Relaxed point defects in RbTbMo2O8 (C2/c)

Each is one defect in a periodic cell, named by the atoms that it adds and removes. Nearby atoms may have rearranged, and its site needn't be the most stable one. Unless it was free, the lattice is the bulk crystal's, which may come from another functional.

O in place of one Mo atom (Mo15O65Rb8Tb8, charge +1, atomic moments summing to 0.9 μB), loosely relaxed in r2SCAN:
96
Lattice="-10.646 0 0.0205 -0.5362 0 -11.6889 5.0549 -10.3612 -5.8547" pbc="T T T"
Rb 3.276 -8.275 -16.114
O 0.181 -8.704 -15.371
O -2.925 -9.236 -14.792
O 1.635 -6.283 -14.469
O -5.697 -9.557 -14.24
O -1.572 -6.793 -13.896
O 2.344 -9.596 -13.481
O -2.926 -4.365 -13.389
Mo -2.482 -10.33 -13.224
Tb 0.728 -7.986 -13.174
Mo -7.806 -5.137 -13.199
Mo 3.905 -10.352 -13.122
Rb -4.636 -7.183 -13.138
Mo -1.388 -5.177 -13.073
Tb -4.544 -2.804 -13.052
O -6.205 -4.451 -12.877
O -0.922 -9.57 -12.843
O -7.654 -6.814 -12.463
O -2.351 -1.648 -12.425
O -3.539 -9.536 -12.092
O -8.833 -4.365 -12.037
O -0.106 -6.308 -11.879
O -5.421 -1.118 -11.824
O -6.292 -9.239 -11.554
O -0.936 -4.09 -11.509
O -2.903 -5.995 -11.289
O -8.193 -0.792 -11.283
O 1.278 -8.748 -10.953
O -4.08 -3.562 -10.908
O -5.519 -5.986 -10.479
O -0.16 -0.784 -10.549
Rb -1.769 -8.377 -10.253
Tb -7.147 -7.6 -10.305
Mo 0.345 -5.215 -10.297
Mo -4.972 0.001 -10.277
Rb -7.117 -3.16 -10.213
Tb -1.796 -2.402 -10.227
Mo -9.259 -0.012 -10.151
Mo -3.947 -5.22 -10.14
O 1.908 -5.988 -9.919
O -3.427 -0.771 -9.909
O -4.917 -8.721 -9.528
O 0.445 -3.574 -9.514
O -0.707 -6.018 -9.175
O -6.036 -0.779 -9.145
O -2.636 -4.113 -8.961
O 2.7 -9.249 -8.946
O -3.495 -6.332 -8.601
O -8.82 -1.103 -8.598
O -0.041 -9.58 -8.371
O -5.427 -4.368 -8.357
O -1.26 -1.647 -8.032
O -2.641 -9.682 -7.651
O -8.087 -4.37 -7.66
O -6.534 -6.881 -7.605
Tb -4.197 -8.101 -7.367
Mo -2.209 -5.201 -7.382
Rb 1.005 -7.177 -7.277
Tb 0.938 -2.789 -7.326
Rb -4.312 -1.995 -7.297
Mo -6.5 -4.896 -7.102
O -5.924 -9.642 -7.013
O -0.649 -4.437 -6.996
O -2.125 -6.865 -6.563
O -7.449 -1.599 -6.578
O -5.633 -6.579 -6.435
O -3.271 -4.415 -6.31
O 2.108 -9.565 -6.249
O 0.135 -1.094 -6.038
O -6.09 -3.841 -5.759
O -0.67 -9.251 -5.686
O 2.698 -5.848 -5.454
O -2.595 -0.8 -5.444
O -3.779 -8.707 -5.102
O 1.479 -3.486 -5.046
O 0.092 -5.963 -4.678
O -5.197 -0.833 -4.668
Mo -10.068 -0.006 -4.469
Tb -1.545 -7.597 -4.421
Rb -1.563 -3.198 -4.406
Mo 1.617 -5.139 -4.295
Tb -6.931 -2.327 -4.346
Mo -3.653 -0.03 -4.302
O -8.5 -0.733 -4.062
O -4.433 -5.103 -3.959
O -3.185 -5.715 -3.792
O -5.495 -5.852 -3.564
O -4.473 -3.725 -3.622
O -0.46 -0.811 -3.355
O -7.691 -4.042 -3.054
O -3.205 -1.142 -2.751
O 0.207 -4.392 -2.529
O -6.217 -1.681 -2.169
Mo -1.906 -0.003 -1.536
Rb -9.399 -2 -1.44
Mo -6.126 -0.029 -1.378

O in place of one Mo atom (Mo15O65Rb8Tb8, charge -1, atomic moments summing to 0.8 μB), loosely relaxed in r2SCAN:
96
Lattice="-10.646 0 0.0205 -0.5362 0 -11.6889 5.0549 -10.3612 -5.8547" pbc="T T T"
Mo 0.076 -10.356 -16.114
Rb 3.274 -8.334 -16.105
O 0.23 -8.727 -15.331
O -6.06 -6.18 -15.004
O -2.931 -9.248 -14.765
O 1.602 -6.303 -14.441
O -5.674 -9.573 -14.2
O -1.583 -6.791 -13.872
O 2.363 -9.597 -13.447
O -2.951 -4.363 -13.433
Mo -2.449 -10.359 -13.215
Mo -7.77 -5.17 -13.22
Mo 3.923 -10.359 -13.077
Tb 0.76 -7.977 -13.146
Mo -1.417 -5.165 -13.077
Tb -4.6 -2.776 -13.125
Rb -4.57 -7.242 -12.999
O -6.201 -4.422 -12.876
O -0.908 -9.557 -12.837
O -7.63 -6.82 -12.444
O -2.334 -1.628 -12.424
O -3.511 -9.6 -12.06
O -8.823 -4.383 -12.083
O -0.12 -6.298 -11.878
O -5.432 -1.081 -11.82
O -6.278 -9.266 -11.501
O -0.931 -4.058 -11.529
O -2.855 -5.936 -11.281
O -8.203 -0.783 -11.261
O 1.296 -8.699 -10.925
O -4.065 -3.526 -10.918
O -5.473 -5.966 -10.545
O -0.17 -0.781 -10.526
Mo 0.343 -5.195 -10.321
Rb -1.792 -8.363 -10.23
Tb -7.095 -7.555 -10.182
Rb -7.127 -3.162 -10.232
Tb -1.794 -2.391 -10.218
Mo 1.394 -10.344 -10.138
Mo -3.938 -5.171 -10.143
Mo -9.265 -0.007 -10.121
O 1.901 -5.962 -9.968
O -3.431 -0.784 -9.899
O -4.846 -8.759 -9.525
O 0.452 -3.551 -9.529
O -0.696 -6.003 -9.188
O -6.044 -0.781 -9.126
O -2.609 -4.082 -8.957
O 2.695 -9.243 -8.928
O -3.47 -6.31 -8.625
O -8.809 -1.12 -8.576
O -5.38 -4.345 -8.43
O -0.074 -9.535 -8.331
O -6.597 -6.815 -8.017
O -1.263 -1.643 -8.005
O -8.066 -4.427 -7.683
O -2.689 -9.581 -7.6
Mo 3.137 -10.346 -7.37
Tb -4.305 -8 -7.355
Mo -2.19 -5.197 -7.391
Rb 1.032 -7.155 -7.303
Tb 0.998 -2.845 -7.308
Rb -4.322 -2.013 -7.265
Mo -1.133 -10.325 -7.193
Mo -6.439 -5.03 -7.206
O -5.939 -9.61 -6.998
O -0.618 -4.448 -7.003
O -2.126 -6.856 -6.578
O -7.379 -1.627 -6.586
O -3.232 -4.389 -6.325
O 2.09 -9.553 -6.228
O -5.428 -6.43 -6.225
O 0.153 -1.13 -6.019
O -6.117 -3.942 -5.834
O -0.697 -9.221 -5.622
O 2.662 -5.953 -5.435
O -2.62 -0.79 -5.418
O -3.801 -8.727 -5.085
O 1.476 -3.55 -5.075
O 0.063 -5.99 -4.665
O -5.238 -0.697 -4.657
Tb -1.64 -7.543 -4.394
Rb -1.666 -3.231 -4.371
Mo -10.03 -0.055 -4.442
Mo 1.612 -5.189 -4.303
Tb -6.762 -2.426 -4.343
O -4.593 -5.563 -4.062
O -8.48 -0.814 -4.051
O -3.329 -6.032 -3.827
O -4.628 -3.105 -3.618
O -0.456 -0.826 -3.329
O -7.658 -4.1 -3.095
O -3.221 -1.077 -2.72
O 0.188 -4.391 -2.532
O -6.357 -1.6 -2.084
Rb -9.375 -2.005 -1.446

O in place of one Mo atom (Mo15O65Rb8Tb8, charge -3, atomic moments summing to 0.9 μB), loosely relaxed in r2SCAN:
96
Lattice="-10.646 0 0.0205 -0.5362 0 -11.6889 5.0549 -10.3612 -5.8547" pbc="T T T"
Mo 0.067 -10.349 -16.129
Rb 3.321 -8.317 -16.103
O 0.26 -8.739 -15.324
O -2.945 -9.249 -14.768
O -6.155 -6.187 -14.827
O 1.566 -6.319 -14.426
O -5.66 -9.601 -14.22
O -1.626 -6.785 -13.879
O 2.375 -9.588 -13.461
O -2.958 -4.341 -13.424
Mo -7.755 -5.176 -13.224
Tb -4.657 -2.765 -13.221
Tb 0.771 -7.984 -13.145
Mo -1.437 -5.166 -13.071
Rb -4.562 -7.29 -12.952
O -0.903 -9.552 -12.857
O -6.237 -4.395 -12.781
O -7.63 -6.83 -12.458
O -2.334 -1.604 -12.438
O -3.503 -9.635 -12.067
O -8.848 -4.401 -12.096
O -0.137 -6.303 -11.895
O -5.441 -1.037 -11.839
O -6.278 -9.308 -11.527
O -0.917 -4.039 -11.538
O -2.829 -5.919 -11.29
O -8.21 -0.78 -11.263
O 1.317 -8.675 -10.938
O -4.046 -3.516 -10.892
O -5.439 -5.968 -10.591
O -0.18 -0.799 -10.54
Mo 0.353 -5.187 -10.34
Rb -1.816 -8.36 -10.222
Tb -7.086 -7.552 -10.206
Rb -7.104 -3.2 -10.206
Tb -1.82 -2.387 -10.239
Mo 1.394 -10.323 -10.144
Mo -3.927 -5.159 -10.139
Mo -9.283 -0.011 -10.121
O 1.899 -5.964 -10.01
O -3.442 -0.79 -9.914
O -4.818 -8.785 -9.593
O 0.499 -3.56 -9.532
O -0.675 -6.003 -9.194
O -6.056 -0.781 -9.135
O -2.557 -4.08 -8.972
O 2.681 -9.211 -8.926
O -3.407 -6.315 -8.643
O -8.799 -1.139 -8.59
O -5.285 -4.408 -8.446
O -0.102 -9.511 -8.309
O -6.561 -6.847 -8.207
O -1.326 -1.646 -8.031
O -2.727 -9.476 -7.565
O -8.012 -4.539 -7.648
Mo 3.115 -10.324 -7.373
Tb -4.468 -7.906 -7.4
Mo -2.144 -5.182 -7.4
Mo -7.492 -0.016 -7.379
Rb 1.067 -7.136 -7.333
Tb 1.148 -2.932 -7.297
Rb -4.344 -2.027 -7.289
Mo -1.196 -10.267 -7.17
Mo -6.307 -5.143 -7.177
Mo -1.131 -0.027 -7.242
O -5.948 -9.608 -7.008
O -0.564 -4.445 -7.017
O -2.086 -6.81 -6.555
O -7.361 -1.639 -6.628
O -3.174 -4.349 -6.335
O 2.089 -9.517 -6.213
O -5.307 -6.336 -6.183
O 0.16 -1.174 -6.056
O -6.125 -3.884 -5.9
O -0.727 -9.191 -5.582
O 2.676 -5.996 -5.397
O -2.648 -0.796 -5.437
O -3.834 -8.739 -5.071
O 1.446 -3.598 -5.068
O 0.048 -6.022 -4.66
O -5.259 -0.589 -4.673
Mo -10.013 -0.092 -4.47
Tb -1.711 -7.515 -4.393
Mo 1.602 -5.22 -4.292
Rb -1.709 -3.221 -4.344
Tb -6.591 -2.481 -4.273
O -8.478 -0.851 -4.068
O -4.68 -5.537 -3.898
O -3.422 -6.09 -3.738
O -4.725 -3.078 -3.481
O -0.456 -0.84 -3.348
O -7.674 -4.119 -3.084
O -3.188 -1.024 -2.73
O 0.164 -4.396 -2.54
O -6.478 -1.537 -2.021
Rb -9.376 -2.003 -1.464

O in place of one Mo atom (Mo15O65Rb8Tb8, charge -5, atomic moments summing to 0.8 μB), loosely relaxed in r2SCAN:
96
Lattice="-10.646 0 0.0205 -0.5362 0 -11.6889 5.0549 -10.3612 -5.8547" pbc="T T T"
Rb 3.308 -8.269 -16.117
Mo -4.251 -10.35 -16.006
O 0.195 -8.754 -15.379
O -2.928 -9.242 -14.82
O -6.656 -6.164 -14.502
O 1.375 -6.31 -14.416
O -5.687 -9.579 -14.241
O -1.515 -6.829 -13.862
O 2.35 -9.548 -13.469
O -3 -4.426 -13.435
Rb -4.5 -7.158 -13.266
Mo -7.615 -5.359 -13.331
Mo -2.48 -10.336 -13.249
Tb -4.676 -2.852 -13.208
Mo 3.891 -10.357 -13.111
Tb 0.702 -7.929 -13.096
Mo -1.431 -5.17 -13.049
O -0.914 -9.578 -12.881
O -6.359 -4.318 -12.613
O -2.354 -1.627 -12.442
O 2.794 -6.869 -12.294
O -3.529 -9.533 -12.107
O 1.64 -4.512 -11.935
O -5.458 -1.098 -11.871
O -0.222 -6.322 -11.84
O -0.998 -4.011 -11.576
O -6.302 -9.292 -11.537
O -2.874 -5.967 -11.334
O -8.219 -0.749 -11.288
O 1.224 -8.722 -10.896
O -4.078 -3.554 -10.905
O -5.447 -6.02 -10.591
O -0.19 -0.817 -10.543
Mo 0.562 -5.084 -10.448
Mo -4.993 -0.038 -10.321
Rb -1.791 -8.289 -10.212
Tb -7.096 -7.554 -10.178
Mo -3.925 -5.203 -10.152
Rb -7.122 -3.21 -10.198
Tb -1.823 -2.425 -10.248
O -3.436 -0.797 -9.935
O 1.936 -6.02 -9.832
O -4.896 -8.788 -9.566
O 0.554 -3.484 -9.543
O -0.639 -5.865 -9.267
O -6.047 -0.82 -9.168
O -2.572 -4.103 -9.041
O 2.666 -9.25 -8.93
O -3.401 -6.369 -8.667
O -8.815 -1.1 -8.595
O -0.108 -9.577 -8.361
O -5.279 -4.434 -8.442
O -6.535 -6.864 -8.132
O -1.386 -1.61 -8.035
O -2.732 -9.402 -7.588
O -7.978 -4.528 -7.609
Mo -1.96 -5.257 -7.526
Mo 3.096 -10.355 -7.386
Tb -4.515 -7.88 -7.386
Rb 1.117 -7.099 -7.363
Tb -9.451 -2.905 -7.288
Rb -4.327 -2.064 -7.301
Mo -1.242 -10.274 -7.212
Mo -6.27 -5.125 -7.13
O -5.967 -9.635 -7.023
O -0.464 -4.389 -7.047
O -1.816 -6.852 -6.676
O -7.419 -1.598 -6.627
O -3.064 -4.446 -6.504
O 2.072 -9.539 -6.223
O -5.264 -6.293 -6.111
O 0.155 -1.143 -6.08
O -6.08 -3.81 -5.917
O -0.682 -9.251 -5.65
O -2.664 -0.799 -5.448
O 2.747 -5.921 -5.327
O -3.924 -8.758 -5.114
O 1.531 -3.51 -5.05
O 0.1 -5.922 -4.733
O -5.291 -0.662 -4.713
Mo -10.056 -0.079 -4.477
Tb -1.399 -7.552 -4.392
Rb -1.74 -3.289 -4.426
Tb -6.731 -2.49 -4.258
Mo -3.716 -0.008 -4.29
Mo 1.631 -5.149 -4.247
O -2.967 -6.176 -4.077
O -8.49 -0.772 -4.089
O -3.814 -5.186 -3.808
O -4.935 -3.034 -3.391
O -0.465 -0.884 -3.361
O -7.817 -4.063 -2.95
O -3.198 -1.082 -2.744
O 0.091 -4.355 -2.555
O -6.642 -1.509 -2.025
Rb -9.395 -2.091 -1.418

Rb in place of one O atom (Mo16O63Rb9Tb8, charge +1), loosely relaxed in r2SCAN:
96
Lattice="-10.646 0 0.0205 -0.5362 0 -11.6889 5.0549 -10.3612 -5.8547" pbc="T T T"
Rb 2.955 -8.936 -16.229
Mo -4.294 -10.338 -15.976
O 0.107 -8.751 -15.398
Rb -6.313 -6.721 -15.024
O -2.973 -9.211 -14.747
O 1.608 -6.3 -14.345
O -5.732 -9.458 -14.211
O -1.499 -6.819 -13.806
O 2.323 -9.484 -13.462
O -2.94 -4.387 -13.482
Mo 3.863 -10.296 -13.089
Tb 0.601 -7.98 -13.125
Tb -4.581 -2.809 -13.143
Mo -7.934 -5.088 -13.027
Mo -1.391 -5.134 -13.032
O -0.949 -9.623 -12.858
Rb -4.356 -7.259 -12.877
O -6.287 -4.464 -12.87
O -2.395 -1.663 -12.505
O -7.688 -6.729 -12.322
O -3.525 -9.626 -12.035
O -8.919 -4.234 -11.871
O -5.569 -1.156 -11.861
O -0.088 -6.245 -11.808
O -6.287 -9.2 -11.513
O -0.965 -4.024 -11.531
O -2.81 -5.902 -11.265
O -8.294 -0.755 -11.258
O 1.117 -8.756 -10.984
O -4.061 -3.513 -10.939
O -5.459 -5.963 -10.548
O -0.249 -0.759 -10.528
Mo -5.003 -10.348 -10.319
Mo 0.38 -5.139 -10.252
Tb -1.894 -2.403 -10.257
Mo -5.148 -0.039 -10.323
Rb -1.808 -8.315 -10.202
Tb -7.082 -7.53 -10.167
Rb -7.12 -3.138 -10.154
Mo -3.916 -5.167 -10.116
O -3.586 -0.816 -9.982
O 1.883 -6.02 -9.844
O -4.866 -8.713 -9.525
O 0.468 -3.511 -9.495
O -6.172 -0.797 -9.142
O 2.618 -9.26 -9.033
O -0.734 -5.914 -9.027
O -2.617 -4.057 -8.96
O -3.507 -6.314 -8.639
O -8.884 -1.075 -8.578
O -0.147 -9.592 -8.39
O -5.406 -4.38 -8.392
O -1.365 -1.517 -8.071
O -6.517 -6.832 -7.939
O -2.761 -9.574 -7.62
Mo -1.91 -5.283 -7.547
O -8.004 -4.45 -7.541
Rb -4.326 -1.955 -7.39
Mo -7.557 -0.017 -7.377
Tb -4.362 -7.945 -7.304
Rb 1.061 -7.191 -7.287
Tb 1.047 -2.783 -7.281
Mo -6.42 -5.151 -7.213
O 4.584 -9.575 -7.056
O -0.539 -4.266 -6.972
O -2.098 -6.814 -6.576
O -7.449 -1.675 -6.615
O 1.917 -9.667 -6.43
O -3.089 -4.236 -6.296
O -5.058 -6.177 -5.988
O 0.101 -1.089 -6.039
O -0.778 -9.262 -5.686
O -5.942 -3.964 -5.74
O -2.638 -0.767 -5.512
O 2.813 -6.043 -5.3
O -3.921 -8.681 -5.044
Mo -4.165 -4.751 -4.966
O 1.609 -3.58 -5.032
O 0.141 -5.988 -4.666
O -5.262 -0.833 -4.725
Tb -1.542 -7.562 -4.363
Rb -1.339 -3.105 -4.396
Tb -6.889 -2.396 -4.367
Mo -3.725 -0.021 -4.372
Mo 1.677 -5.22 -4.253
O -8.538 -0.814 -4.073
O -3.227 -5.958 -4.039
O -4.56 -3.525 -3.696
O -0.497 -0.746 -3.346
O -7.619 -4.144 -3.02
O -3.268 -1.158 -2.826
O 0.249 -4.406 -2.505
O -6.417 -1.643 -2.186
Mo -1.985 -0.036 -1.655
Rb -9.462 -1.929 -1.436
Mo -6.272 -0.005 -1.411

Rb in place of one O atom (Mo16O63Rb9Tb8, charge +3), loosely relaxed in r2SCAN:
96
Lattice="-10.646 0 0.0205 -0.5362 0 -11.6889 5.0549 -10.3612 -5.8547" pbc="T T T"
Rb 2.955 -8.888 -16.231
Mo -4.285 -10.321 -15.988
O 0.111 -8.737 -15.4
Rb -6.251 -6.682 -14.99
O -2.978 -9.204 -14.751
O 1.607 -6.293 -14.356
O -5.735 -9.459 -14.211
O -0.316 -4.395 -14.15
O -1.521 -6.812 -13.801
O 2.323 -9.534 -13.477
O -2.975 -4.431 -13.429
Mo 3.875 -10.313 -13.096
Tb 0.639 -8.013 -13.137
Tb -4.614 -2.801 -13.149
Mo -1.412 -5.15 -13.032
Mo -7.956 -5.087 -13.036
O -0.945 -9.619 -12.861
O -6.312 -4.468 -12.873
Rb -4.338 -7.275 -12.824
O -2.401 -1.694 -12.497
O -7.723 -6.727 -12.321
O -3.525 -9.646 -12.05
O -8.95 -4.238 -11.87
O -5.566 -1.152 -11.86
O -0.1 -6.265 -11.807
O -6.288 -9.211 -11.526
O -0.959 -4.05 -11.472
O -8.286 -0.734 -11.268
O -2.832 -5.9 -11.159
O 1.173 -8.745 -10.977
O -4.1 -3.526 -10.906
O -5.493 -5.962 -10.524
O -0.24 -0.753 -10.535
Mo -5.004 -10.348 -10.314
Mo 0.371 -5.148 -10.301
Tb -1.875 -2.348 -10.257
Mo -5.129 -0.028 -10.334
Rb -1.808 -8.377 -10.226
Tb -7.111 -7.589 -10.189
Rb -7.135 -3.111 -10.16
Mo -3.984 -5.15 -10.092
O -3.57 -0.809 -9.974
O 1.863 -5.958 -9.877
O -4.889 -8.694 -9.533
O 0.456 -3.574 -9.451
O -6.166 -0.774 -9.16
O -0.755 -5.98 -9.068
O 2.619 -9.273 -9.009
O -2.636 -4.025 -8.895
O -8.878 -1.075 -8.593
O -3.497 -6.264 -8.535
O -0.135 -9.593 -8.39
O -5.43 -4.39 -8.381
O -1.3 -1.558 -8.06
O -6.554 -6.836 -7.944
Mo -1.887 -5.281 -7.653
O -2.747 -9.55 -7.626
O -8.04 -4.452 -7.553
Rb -4.354 -1.91 -7.392
Mo -7.549 -0.017 -7.391
Tb -4.411 -8.006 -7.31
Rb 1.076 -7.237 -7.281
Tb 1.06 -2.729 -7.276
Mo -6.472 -5.166 -7.224
O 4.581 -9.596 -7.042
O -0.554 -4.356 -7.002
O -1.997 -6.686 -6.554
O -7.453 -1.685 -6.629
O 1.921 -9.692 -6.407
O -3.061 -4.139 -6.301
O -5.072 -6.184 -5.99
O 0.105 -1.096 -6.02
O -0.765 -9.244 -5.699
O -5.947 -3.994 -5.723
O -2.632 -0.781 -5.5
O 2.834 -6.028 -5.337
O -3.913 -8.665 -5.064
Mo -4.163 -4.748 -5.076
O 1.605 -3.574 -5.044
O 0.159 -5.972 -4.652
O -5.258 -0.825 -4.728
Rb -1.341 -3.095 -4.354
Tb -6.906 -2.369 -4.373
Mo -3.715 -0.028 -4.367
Tb -1.507 -7.573 -4.345
Mo 1.705 -5.216 -4.273
O -3.2 -5.915 -4.145
O -8.531 -0.791 -4.063
O -4.491 -3.593 -3.741
O -0.49 -0.741 -3.339
O -7.632 -4.132 -3.026
O -3.267 -1.173 -2.822
O -6.388 -1.644 -2.195
Mo -1.992 -0.059 -1.637
Rb -9.449 -1.919 -1.44
Mo -6.262 0 -1.413

Rb in place of one O atom (Mo16O63Rb9Tb8, charge -1, atomic moments summing to 1.8 μB), loosely relaxed in r2SCAN:
96
Lattice="-10.646 0 0.0205 -0.5362 0 -11.6889 5.0549 -10.3612 -5.8547" pbc="T T T"
Rb 3.266 -8.259 -16.309
Mo 0.206 -10.331 -16.241
Mo -4.296 -10.17 -15.917
O 0.253 -8.686 -15.302
O -6.354 -5.977 -15.027
O -2.793 -9.27 -14.851
O -5.608 -9.162 -14.602
O 1.512 -6.307 -14.439
O -1.627 -6.708 -13.82
Rb 2.422 -9.735 -13.447
O -3.053 -4.295 -13.438
Tb 0.273 -7.768 -13.199
Rb -4.548 -7.076 -13.156
Mo -7.809 -5.234 -13.201
Tb -4.765 -2.752 -13.137
Mo -1.51 -5.025 -13.004
O -6.263 -4.469 -12.827
O -0.88 -9.557 -12.695
O -3.639 -9.795 -12.485
O -7.661 -6.91 -12.487
O -2.298 -1.641 -12.386
O -8.865 -4.48 -12.035
O -0.265 -6.229 -11.795
O -5.491 -1.138 -11.792
O -6.118 -9.431 -11.717
O -0.967 -3.991 -11.484
O -2.898 -5.882 -11.285
O -8.18 -0.574 -11.32
O 1.246 -8.756 -11.01
O -4.244 -3.553 -10.93
O -0.126 -0.739 -10.634
O -5.505 -6.03 -10.537
Rb -1.968 -8.444 -10.258
Tb -7.086 -7.696 -10.293
Mo 0.345 -5.218 -10.27
Rb -7.185 -3.037 -10.258
Mo -4.009 -5.151 -10.15
Mo 1.247 -10.352 -10.078
Tb -1.675 -2.283 -10.14
O 1.858 -6.071 -9.936
O -3.326 -0.817 -9.773
O -5.009 -8.768 -9.562
O 0.516 -3.579 -9.518
O -0.744 -5.964 -9.132
O -5.965 -0.727 -9.05
O 2.634 -9.259 -8.934
O -2.67 -4.013 -8.946
O -3.513 -6.27 -8.597
O -8.857 -1.18 -8.599
O -5.451 -4.401 -8.419
O -0.157 -9.631 -8.32
O -0.795 -1.42 -8.079
O -6.571 -6.861 -8.043
O -2.749 -9.54 -7.715
O -8.052 -4.537 -7.65
Mo -7.166 -0.236 -7.657
Mo -2.202 -5.163 -7.415
Mo -10.315 -0.09 -7.39
Tb -4.337 -7.994 -7.329
Rb 0.961 -7.276 -7.325
Mo -6.471 -5.224 -7.265
Tb 1.083 -2.927 -7.279
Rb -4.377 -2.168 -7.232
Mo -1.277 -10.354 -7.123
O -6.021 -9.548 -7.003
O -0.673 -4.343 -7.013
O -2.013 -6.79 -6.657
O -7.294 -1.769 -6.634
O -3.282 -4.426 -6.257
O 2.04 -9.659 -6.171
O -5.212 -6.304 -6.022
O 0.291 -1.394 -5.782
O -0.644 -9.184 -5.713
O -6.06 -4.097 -5.709
O 2.646 -6.007 -5.471
O -2.798 -0.881 -5.304
O -3.671 -8.554 -5.214
O -9.039 -3.567 -5.044
O 0.044 -5.902 -4.665
O -5.372 -0.737 -4.616
Tb -1.609 -7.585 -4.456
Mo -4.768 -5.181 -4.473
Rb -1.593 -3.204 -4.384
Tb -6.92 -2.387 -4.356
Mo -10.127 -0.136 -4.362
Mo 1.632 -5.217 -4.304
O -3.198 -5.897 -4.079
O -8.503 -0.742 -3.97
O -4.702 -3.524 -3.698
O -0.518 -0.891 -3.193
O -7.728 -4.109 -3.036
O -3.28 -1.121 -2.676
O 0.117 -4.312 -2.462
O -6.389 -1.668 -2.084
Mo -1.947 -0.046 -1.518
Rb -9.331 -1.994 -1.337

Rb in place of one O atom (Mo16O63Rb9Tb8, charge -3, atomic moments summing to 1.8 μB), loosely relaxed in r2SCAN:
96
Lattice="-10.646 0 0.0205 -0.5362 0 -11.6889 5.0549 -10.3612 -5.8547" pbc="T T T"
Rb 2.982 -8.838 -16.253
Mo -4.286 -10.292 -15.956
O 0.193 -8.74 -15.414
Rb -6.225 -6.599 -14.948
O -2.989 -9.19 -14.75
O 1.601 -6.325 -14.386
O -5.758 -9.437 -14.225
O -1.529 -6.799 -13.83
O 2.299 -9.545 -13.475
O -2.949 -4.373 -13.452
Tb -4.723 -2.893 -13.171
Mo 3.867 -10.306 -13.073
Tb 0.664 -7.976 -13.104
Mo -8.063 -5.101 -12.997
Mo -1.389 -5.134 -13.05
O -0.965 -9.474 -12.826
Rb -4.312 -7.389 -12.795
O -6.32 -4.481 -12.848
O -2.283 -1.694 -12.512
O -7.697 -6.825 -12.332
O -3.5 -9.712 -11.907
O -0.08 -6.229 -11.861
O -8.934 -4.188 -11.77
O -5.569 -1.154 -11.836
O -6.327 -9.222 -11.534
O -0.977 -4.019 -11.546
O -8.286 -0.709 -11.269
O -2.819 -5.91 -11.242
O 1.109 -8.786 -10.97
O -4.116 -3.526 -10.952
O -5.462 -5.982 -10.546
O -0.242 -0.732 -10.535
Mo -4.905 -10.321 -10.331
Mo 0.428 -5.084 -10.28
Tb -1.831 -2.39 -10.251
Mo -5.08 -0.012 -10.324
Rb -1.768 -8.313 -10.208
Tb -7.117 -7.559 -10.22
Rb -7.112 -3.068 -10.164
Mo -3.939 -5.159 -10.119
O -3.534 -0.842 -9.969
O 1.858 -6.081 -9.852
O -4.861 -8.669 -9.543
O 0.361 -3.45 -9.473
O -6.13 -0.729 -9.1
O 2.595 -9.277 -9.036
O -0.723 -5.932 -9.015
O -2.631 -4.05 -8.971
O -3.539 -6.297 -8.617
O -8.911 -1.056 -8.6
O -0.148 -9.602 -8.383
O -5.442 -4.364 -8.432
O -1.303 -1.558 -8.055
O -6.544 -6.813 -7.974
O -2.751 -9.544 -7.622
Mo -1.877 -5.317 -7.605
O -8.072 -4.438 -7.596
Rb -4.326 -1.942 -7.397
Mo -7.494 -0.06 -7.375
Tb -4.38 -7.932 -7.304
Rb 1.088 -7.256 -7.298
Tb 0.981 -2.74 -7.29
Mo -1.215 -10.356 -7.231
Mo -6.485 -5.13 -7.247
O -6.024 -9.485 -6.993
O -0.551 -4.293 -6.935
O -2.089 -6.819 -6.603
O -7.483 -1.743 -6.635
O 2.006 -9.739 -6.443
O -3.073 -4.173 -6.324
O -5.133 -6.176 -5.975
O 0.077 -1.102 -6.018
O -5.965 -3.904 -5.833
O -0.744 -9.236 -5.692
O -2.655 -0.799 -5.5
O -7.796 -6.021 -5.343
O -3.905 -8.628 -5.05
Mo -4.206 -4.733 -5.069
O 1.57 -3.607 -5.079
O 0.174 -6.047 -4.687
O -5.272 -0.864 -4.706
Tb -6.903 -2.425 -4.36
Tb -1.609 -7.502 -4.344
Mo 1.695 -5.223 -4.286
Rb -1.353 -3.062 -4.345
Mo -3.724 -0.052 -4.334
O -3.082 -5.862 -4.086
O -8.565 -1.003 -3.978
O -4.686 -3.672 -3.639
O -0.493 -0.685 -3.248
O -7.647 -4.156 -3.052
O -3.291 -1.206 -2.816
O 0.241 -4.397 -2.538
O -6.402 -1.645 -2.152
Mo -1.852 -0.103 -1.698
Rb -9.436 -1.927 -1.43
